Cubic ScTiRu6B from first principles

This crystal was modelled from Sc2Rh6B (Fm-3m; itself a constructed crystal) by replacing Rh by Ru, then replacing 50% of the Sc by Ti in an ordered pattern.

VASP relaxed the cell in r2SCAN, with PBE PAW potentials (B, Sc_sv, Ti_sv, Ru_pv), a 520 eV cutoff, Gaussian smearing of 0.1 eV. That geometry also served for the hybrid HSE06 (VASP). A copy was also relaxed with PBEsol (VASP) and the machine-learned potential PET-MAD-S 1.6.

Computing times, on virtual CPUs of a shared Intel Xeon server
Method | k-points | One run
r2SCAN (VASP) | 7×7×7 | not given
r2SCAN (GPAW) | 7×7×7 | 6.9 min on 8 CPUs
PBEsol (VASP) | 7×7×7 | not given
LAK (VASP) | 7×7×7 | not given
HSE12s (VASP) | 6×6×6 | not given
HSE06 (VASP) | 6×6×6 | not given
PET-MAD-S 1.6 | n/a | under 1 s on 1 CPU
PBEsol+DMFT (w2dynamics) | 12×12×12 | not given
One run is the wall time to compute the 9-atom cell from scratch, at fixed geometry with those k-points, plus any analysis of its bands, orbitals and charges, which differs between methods. HSE06 (VASP) takes its exact exchange from every second k-point along each axis. DMFT's k-points and times are for primitive cells, which can have fewer atoms, and one run covers its bands and all the iterations of its loop.

HSE06 tends to make a metal's bands too wide and its moments too large, so a GGA is often nearer to measurement. The density of states is a broadened average over interpolated bands, and can be 20% or more from the value at the Fermi level itself.

The crystal is cubic (F-43m). Its primitive cell in extended XYZ format, in Å:
9
Lattice="0 3.9618 3.9618 3.9618 0 3.9618 3.9618 3.9618 0" pbc="T T T"
B 0 0 0
Ti 1.981 1.981 1.981
Sc 5.943 5.943 5.943
Ru 2.084 3.962 3.962
Ru 5.839 3.962 3.962
Ru 3.962 2.084 3.962
Ru 3.962 5.839 3.962
Ru 3.962 3.962 2.084
Ru 3.962 3.962 5.839

Property | r2SCAN | HSE06 | PBEsol | PET-MAD-S 1.6
Formation energy (eV/atom) | −0.291 | n/a | −0.246 | −0.280
Volume per atom (Å³) | 13.82 | n/a | 13.55 | 13.84
Density of states within 0.4 eV of E_F (states/eV per atom) | 1.14 | 0.81 | 1.19 | n/a

It has no band gap in r2SCAN, and the states at the Fermi level are mainly Ru d. It has none in HSE12s or HSE06 either. Dynamical mean-field theory (PBEsol+DMFT in w2dynamics; U = 4.7 eV and J = 0.62 eV on Ru d; U = 3.7 eV and J = 0.57 eV on Ti d) describes the paramagnet at 600 K. Such results depend on U and J. The paramagnet is a Fermi liquid. It has a mass enhancement of 1.2 and no large unscreened d moment.

At 0 K, PET-MAD-S 1.6 finds it unstable against strain. Its r2SCAN energy of mixing from Sc2Ru6B and Ti2Ru6B in the Fm-3m structure is +10 meV/atom.